Relaxed structures: Fm-3m TiN(100) on I4/mcm CuAl2(101)

8 cells of TiN(100) on 3 of CuAl2(101), with [01-1] along [010]; the film is strained by +0.1% and −3.9% in the plane and +0.8% along its normal. The learned potential PET-MAD placed the film on the substrate, for up to three pairs of terminations. DFT then relaxed up to 6 Å on each side of the interface, with the rest of the substrate held and the rest of the film rigid, and the same atoms of each slab alone.

The interface (42 Al, 21 Cu, 48 N and 48 Ti atoms), relaxed in r2SCAN+rVV10:
159
Lattice="-3.6867 4.721 0 -7.2248 -9.442 0 0 0 38.4" pbc="T T F"
Al -9.953 -5.69 6.971
Al -5.087 -5.69 6.971
Al -3.908 -0.969 6.971
Cu -9.138 -3.355 7.166
Cu -4.272 -3.355 7.166
Cu -3.093 1.366 7.166
Al -7.863 -7.466 7.543
Al -6.683 -2.745 7.543
Al -5.504 1.976 7.543
Al -7.939 -4.984 8.732
Al -6.759 -0.263 8.732
Al -1.893 -0.263 8.732
Cu -10.396 -4.357 9.088
Cu -5.53 -4.357 9.088
Cu -4.351 0.364 9.088
Al -5.524 -6.88 9.446
Al -4.344 -2.159 9.446
Al -3.165 2.562 9.446
Al -8.013 -7.489 10.598
Al -6.834 -2.768 10.598
Al -5.655 1.953 10.598
Cu -6.757 -5.285 10.961
Cu -5.578 -0.564 10.961
Cu -0.712 -0.564 10.961
Al -9.186 -4.609 11.286
Al -4.32 -4.609 11.286
Al -3.141 0.112 11.286
Al -5.53 -6.909 12.471
Al -4.351 -2.188 12.471
Al -3.171 2.533 12.471
Cu -7.963 -6.218 12.811
Cu -6.784 -1.498 12.811
Cu -1.918 -1.498 12.811
Al -6.703 -4.025 13.151
Al -5.524 0.696 13.151
Al -0.658 0.696 13.151
Al -9.236 -4.63 14.29
Al -4.349 -4.602 14.271
Al -3.177 0.089 14.419
Cu -7.963 -2.413 14.627
Cu -3.135 -2.41 14.709
Cu -1.944 2.241 14.681
Al -6.737 -6.667 14.978
Al -4.356 2.951 15.041
Al -5.574 -1.561 15.116
Al -6.768 -4.251 15.874
Cu -4.498 -3.375 16.429
Al -0.663 0.627 16.352
Cu -9.125 -3.371 16.514
Al -5.649 0.839 16.482
Cu -3.094 1.334 16.631
Al -9.108 -5.763 16.753
Al -8.051 -1.095 16.804
Al -3.387 -1.189 17.1
Cu -6.614 -2.967 17.868
Al -4.525 3 17.879
Cu -7.071 -9.098 18.735
Al -6.821 -5.308 18.662
Cu -4.166 0.662 18.749
Al -1.74 2.11 18.72
Al -4.388 -3.48 18.787
Al -8.815 -2.805 18.822
Al -6.173 -0.825 18.774
N -9.056 -6.967 20.697
N -6.79 -5.185 20.739
N -7.187 -9.328 20.819
Ti -4.729 -5.461 20.824
Ti -8.853 -4.904 20.842
N -4.496 -3.389 20.756
Ti -6.554 -3.122 20.756
N -8.612 -2.813 20.773
N -2.227 -1.642 20.789
Ti -4.232 -1.33 20.837
N -6.333 -1.047 20.769
N -4.063 0.715 20.787
Ti -6.098 1.056 20.849
Ti -3.896 2.795 20.768
Ti -7.001 -7.273 20.861
Ti -2.007 0.361 20.857
Ti -7.187 -9.325 22.939
N -6.981 -7.247 22.911
Ti -9.041 -6.951 22.899
N -4.713 -5.472 22.894
Ti -6.77 -5.173 22.894
N -8.823 -4.887 22.892
Ti -4.506 -3.402 22.872
N -6.556 -3.112 22.88
Ti -8.607 -2.82 22.889
Ti -2.227 -1.648 22.945
N -4.287 -1.344 22.9
Ti -6.344 -1.058 22.898
N -2.019 0.424 22.898
Ti -4.073 0.721 22.925
N -6.132 1.011 22.901
N -3.864 2.779 22.888
Ti -6.978 -7.247 25.007
N -9.033 -6.952 25.045
Ti -4.71 -5.474 25.014
N -6.766 -5.179 25.04
Ti -8.821 -4.884 25.012
N -4.503 -3.413 25.037
Ti -6.555 -3.113 25.013
N -8.609 -2.819 25.043
Ti -4.294 -1.346 25.02
N -6.345 -1.052 25.043
Ti -2.024 0.424 25.015
N -4.078 0.719 25.048
Ti -6.132 1.01 25.015
Ti -3.864 2.783 25.022
N -7.191 -9.312 25.054
N -2.234 -1.642 25.061
N -6.979 -7.247 27.148
N -4.712 -5.477 27.148
N -8.822 -4.887 27.148
N -6.555 -3.116 27.148
N -4.288 -1.346 27.148
N -2.021 0.424 27.148
N -6.131 1.015 27.148
N -3.864 2.785 27.148
Ti -7.191 -9.312 27.18
Ti -9.035 -6.951 27.18
Ti -6.768 -5.181 27.18
Ti -4.501 -3.411 27.18
Ti -8.611 -2.82 27.18
Ti -2.234 -1.64 27.18
Ti -6.344 -1.05 27.18
Ti -4.077 0.72 27.18
N -7.192 -9.314 29.291
Ti -6.982 -7.249 29.27
N -9.036 -6.954 29.291
Ti -4.715 -5.479 29.27
N -6.769 -5.184 29.291
Ti -8.826 -4.888 29.27
N -4.502 -3.413 29.291
Ti -6.559 -3.118 29.27
N -8.612 -2.823 29.291
N -2.235 -1.643 29.291
Ti -4.292 -1.348 29.27
N -6.345 -1.053 29.291
Ti -2.025 0.423 29.27
N -4.078 0.718 29.291
Ti -6.135 1.013 29.27
Ti -3.868 2.783 29.27
Ti -7.192 -9.315 31.29
Ti -9.035 -6.954 31.29
Ti -6.768 -5.184 31.29
Ti -4.501 -3.414 31.29
Ti -8.612 -2.824 31.29
Ti -2.234 -1.643 31.29
Ti -6.345 -1.053 31.29
Ti -4.078 0.717 31.29
N -6.979 -7.248 31.494
N -4.713 -5.477 31.494
N -8.823 -4.887 31.494
N -6.556 -3.117 31.494
N -4.289 -1.346 31.494
N -2.022 0.424 31.494
N -6.132 1.014 31.494
N -3.865 2.785 31.494

The strained slab of Fm-3m TiN(100) alone (48 N and 48 Ti atoms), relaxed in r2SCAN+rVV10:
96
Lattice="-3.6867 4.721 0 -7.2248 -9.442 0 0 0 24" pbc="T T F"
N -7.193 -9.316 6.625
N -9.036 -6.955 6.625
N -6.769 -5.185 6.625
N -4.502 -3.415 6.625
N -8.613 -2.825 6.625
N -2.235 -1.644 6.625
N -6.346 -1.054 6.625
N -4.079 0.716 6.625
Ti -6.981 -7.25 6.814
Ti -4.714 -5.48 6.814
Ti -8.825 -4.89 6.814
Ti -6.557 -3.12 6.814
Ti -4.29 -1.349 6.814
Ti -2.023 0.421 6.814
Ti -6.134 1.011 6.814
Ti -3.867 2.782 6.814
Ti -7.193 -9.315 8.837
N -6.981 -7.25 8.796
Ti -9.036 -6.955 8.837
N -4.714 -5.48 8.796
Ti -6.769 -5.185 8.837
N -8.825 -4.89 8.796
Ti -4.502 -3.414 8.837
N -6.557 -3.119 8.796
Ti -8.613 -2.824 8.837
Ti -2.235 -1.644 8.837
N -4.29 -1.349 8.796
Ti -6.346 -1.054 8.837
N -2.023 0.421 8.796
Ti -4.078 0.717 8.837
N -6.134 1.011 8.796
N -3.867 2.782 8.796
Ti -6.981 -7.25 10.89
Ti -4.713 -5.48 10.89
Ti -8.824 -4.89 10.89
Ti -6.557 -3.119 10.89
Ti -4.29 -1.349 10.89
Ti -2.023 0.421 10.89
Ti -6.133 1.012 10.89
Ti -3.866 2.782 10.89
N -7.192 -9.315 10.966
N -9.036 -6.955 10.965
N -6.769 -5.185 10.966
N -4.502 -3.414 10.966
N -8.612 -2.824 10.966
N -2.235 -1.644 10.966
N -6.345 -1.054 10.966
N -4.078 0.717 10.966
Ti -7.193 -9.315 13.083
N -6.98 -7.25 13.051
Ti -9.036 -6.954 13.083
N -4.713 -5.48 13.051
Ti -6.769 -5.184 13.083
N -8.823 -4.89 13.051
Ti -4.502 -3.413 13.083
N -6.556 -3.119 13.051
Ti -8.613 -2.823 13.083
Ti -2.235 -1.643 13.083
N -4.289 -1.349 13.051
Ti -6.346 -1.053 13.083
N -2.022 0.421 13.051
Ti -4.079 0.717 13.083
N -6.133 1.012 13.051
N -3.866 2.782 13.051
N -7.194 -9.317 15.194
Ti -6.984 -7.252 15.172
N -9.037 -6.957 15.194
Ti -4.717 -5.482 15.172
N -6.77 -5.186 15.194
Ti -8.827 -4.891 15.172
N -4.503 -3.416 15.194
Ti -6.56 -3.121 15.172
N -8.614 -2.826 15.194
N -2.236 -1.646 15.194
Ti -4.293 -1.351 15.172
N -6.347 -1.056 15.194
Ti -2.026 0.42 15.172
N -4.08 0.715 15.194
Ti -6.136 1.01 15.172
Ti -3.869 2.78 15.172
Ti -7.194 -9.318 17.193
Ti -9.037 -6.957 17.193
Ti -6.77 -5.187 17.193
Ti -4.503 -3.417 17.193
Ti -8.613 -2.827 17.193
Ti -2.236 -1.646 17.193
Ti -6.346 -1.056 17.193
Ti -4.079 0.714 17.193
N -6.981 -7.251 17.397
N -4.714 -5.48 17.397
N -8.824 -4.89 17.397
N -6.557 -3.12 17.397
N -4.29 -1.349 17.397
N -2.023 0.421 17.397
N -6.134 1.011 17.397
N -3.867 2.782 17.397
